Relaxed crystal structures

Y2Si2O7 (P-1), relaxed in PBE0:
{"group": "P-1", "cell": {"a": 6.604, "b": 6.634, "c": 12.038, "alpha": 94.33, "beta": 88.77, "gamma": 88.06}, "sites": [["Y", "2i", 0.9515, 0.3281, 0.1153], ["Y", "2i", 0.8826, 0.0907, 0.3573], ["Y", "2i", 0.3672, 0.7814, 0.3657], ["Y", "2i", 0.6721, 0.8259, 0.109], ["Si", "2i", 0.1544, 0.852, 0.1148], ["Si", "2i", 0.4886, 0.3336, 0.1758], ["Si", "2i", 0.3779, 0.2748, 0.406], ["Si", "2i", 0.1452, 0.3738, 0.6204], ["O", "2i", 0.6462, 0.4872, 0.1269], ["O", "2i", 0.6167, 0.1361, 0.2118], ["O", "2i", 0.3013, 0.2945, 0.0948], ["O", "2i", 0.4021, 0.4306, 0.3058], ["O", "2i", 0.5867, 0.1752, 0.4481], ["O", "2i", 0.2278, 0.0962, 0.3773], ["O", "2i", 0.2841, 0.4253, 0.5105], ["O", "2i", 0.2901, 0.2185, 0.6866], ["O", "2i", 0.9637, 0.2278, 0.5789], ["O", "2i", 0.0756, 0.5829, 0.6888], ["O", "2i", 0.2301, 0.9167, 0.9951], ["O", "2i", 0.3473, 0.7884, 0.1848], ["O", "2i", 0.0029, 0.015, 0.1854], ["O", "2i", -0.0004, 0.6679, 0.0813]]}

SrY4Si3O13 (P63), relaxed in r2SCAN:
{"group": "P6_3", "cell": {"a": 9.362, "c": 6.903}, "sites": [["Sr", "2b", "1/3", "2/3", -0.0004], ["Y", "2b", "1/3", "2/3", 0.499], ["Y", "6c", 0.2316, 0.9948, 0.2476], ["Si", "6c", 0.3932, 0.3678, 0.2515], ["O", "6c", 0.3055, 0.4781, 0.2712], ["O", "6c", 0.5929, 0.4758, 0.2257], ["O", "6c", 0.3226, 0.243, 0.0662], ["O", "6c", 0.3448, 0.2454, 0.4378], ["O", "2a", 0, 0, 0.2617]]}

SrY4Si3O13 (P-3), relaxed in r2SCAN:
{"group": "P-3", "cell": {"a": 9.363, "c": 6.908}, "sites": [["Sr", "2d", "1/3", "2/3", -0.0045], ["Y", "2d", "1/3", "2/3", 0.4955], ["Y", "6g", 0.2321, 0.995, 0.2499], ["Si", "6g", 0.3932, 0.3684, 0.2595], ["O", "6g", 0.3048, 0.4785, 0.2651], ["O", "6g", 0.5934, 0.4761, 0.2767], ["O", "6g", 0.3405, 0.2538, 0.0648], ["O", "6g", 0.3279, 0.2367, 0.4372], ["O", "2c", 0, 0, 0.2425]]}

Sr4Y6Si6O25 (P-6), relaxed in r2SCAN:
{"group": "P-6", "cell": {"a": 9.498, "c": 7.005}, "sites": [["Sr", "2h", "1/3", "2/3", 0.2445], ["Sr", "2i", "2/3", "1/3", 0.2424], ["Y", "3j", 0.2327, 0.9982, 0], ["Y", "3k", 0.7258, 0.0071, 0.5], ["Si", "3j", 0.3883, 0.3701, 0], ["Si", "3k", 0.6325, 0.6521, 0.5], ["O", "3j", 0.281, 0.459, 0], ["O", "3k", 0.7131, 0.5381, 0.5], ["O", "3j", 0.5836, 0.4918, 0], ["O", "3k", 0.4332, 0.5381, 0.5], ["O", "6l", 0.3407, 0.2492, 0.1851], ["O", "6l", 0.693, 0.78, 0.3216], ["O", "1a", 0, 0, 0]]}

SrY4Si3O13 (P-6), relaxed in r2SCAN:
{"group": "P-6", "cell": {"a": 9.37, "c": 6.896}, "sites": [["Sr", "2h", "1/3", "2/3", 0.2507], ["Y", "2i", "2/3", "1/3", 0.251], ["Y", "3j", 0.2331, 0.9928, 0], ["Y", "3k", 0.7678, 0.0037, 0.5], ["Si", "3j", 0.3945, 0.3632, 0], ["Si", "3k", 0.6065, 0.6275, 0.5], ["O", "3j", 0.298, 0.4632, 0], ["O", "3k", 0.6916, 0.5121, 0.5], ["O", "3j", 0.5967, 0.4696, 0], ["O", "3k", 0.4086, 0.5141, 0.5], ["O", "6l", 0.3454, 0.2433, 0.1897], ["O", "6l", 0.6698, 0.7526, 0.315], ["O", "1a", 0, 0, 0], ["O", "1b", 0, 0, 0.5]]}

SrY4Si3O13 (P21/m), relaxed in r2SCAN:
{"group": "P2_1/m", "cell": {"a": 9.557, "b": 6.727, "c": 9.626, "beta": 120.12}, "sites": [["Y", "4f", 0.3436, 0.0021, 0.6769], ["Sr", "2e", 0.2121, 0.25, 0.9961], ["Y", "2e", -0.0277, 0.25, 0.2317], ["Y", "2e", 0.7609, 0.25, 0.7552], ["Si", "2e", 0.4108, 0.25, 0.3824], ["Si", "2e", 0.6152, 0.25, 0.0398], ["Si", "2e", 0.9741, 0.25, 0.6001], ["O", "2e", 0.356, 0.25, 0.5163], ["O", "2e", 0.5059, 0.25, 0.8465], ["O", "2e", 0.1603, 0.25, 0.6425], ["O", "2e", 0.6094, 0.25, 0.4669], ["O", "2e", 0.5178, 0.25, 0.1384], ["O", "2e", 0.8577, 0.25, 0.4048], ["O", "4f", 0.3513, 0.0518, 0.2703], ["O", "4f", 0.7326, 0.0568, 0.112], ["O", "4f", 0.9259, 0.0603, 0.6739], ["O", "2e", 0.9527, 0.25, 1.0013]]}

SrY4Si3O13 (P1), relaxed in r2SCAN:
{"group": "P1", "cell": {"a": 9.412, "b": 6.837, "c": 9.479, "alpha": 90.33, "beta": 120.09, "gamma": 89.94}, "sites": [["Sr", "1a", 0.219, 0.2566, 0.991], ["Sr", "1a", 0.6652, 0.0014, 0.3383], ["Y", "1a", 0.6462, 0.503, 0.3194], ["Y", "1a", 0.3196, 0.0014, 0.6629], ["Y", "1a", 0.3425, 0.4978, 0.6824], ["Y", "1a", 0.9924, 0.2523, 0.2389], ["Y", "1a", 0.7636, 0.2458, 0.7694], ["Y", "1a", 0.7738, 0.7486, 0.0053], ["Y", "1a", 1.003, 0.7515, 0.7634], ["Y", "1a", 0.2412, 0.7563, 0.2411], ["Si", "1a", 0.4029, 0.259, 0.3815], ["Si", "1a", 0.6247, 0.2463, 0.0298], ["Si", "1a", 0.9706, 0.259, 0.6028], ["Si", "1a", 0.6027, 0.7393, 0.6348], ["Si", "1a", 0.3724, 0.7544, 0.9627], ["Si", "1a", 0.0233, 0.7424, 0.3942], ["O", "1a", 0.3265, 0.2579, 0.5018], ["O", "1a", 0.5066, 0.2355, 0.8326], ["O", "1a", 0.1637, 0.2526, 0.6597], ["O", "1a", 0.603, 0.2701, 0.4825], ["O", "1a", 0.5251, 0.2637, 0.127], ["O", "1a", 0.8669, 0.2892, 0.4062], ["O", "1a", 0.3428, 0.0631, 0.2688], ["O", "1a", 0.3505, 0.4533, 0.267], ["O", "1a", 0.7468, 0.0572, 0.0967], ["O", "1a", 0.7431, 0.4395, 0.0839], ["O", "1a", 0.9127, 0.0596, 0.6548], ["O", "1a", 0.9305, 0.4307, 0.6975], ["O", "1a", 0.9728, 0.2399, 0.008], ["O", "1a", 0.6806, 0.7221, 0.5181], ["O", "1a", 0.4695, 0.7458, 0.1582], ["O", "1a", 0.8276, 0.7323, 0.3138], ["O", "1a", 0.4015, 0.7546, 0.5387], ["O", "1a", 0.4831, 0.763, 0.8737], ["O", "1a", 0.1261, 0.7356, 0.593], ["O", "1a", 0.6482, 0.551, 0.7558], ["O", "1a", 0.6798, 0.9267, 0.7576], ["O", "1a", 0.2581, 0.5629, 0.8828], ["O", "1a", 0.2479, 0.9382, 0.8856], ["O", "1a", 0.0869, 0.5664, 0.3235], ["O", "1a", 0.0878, 0.9432, 0.3495], ["O", "1a", 0.0115, 0.7483, 0.0008]]}
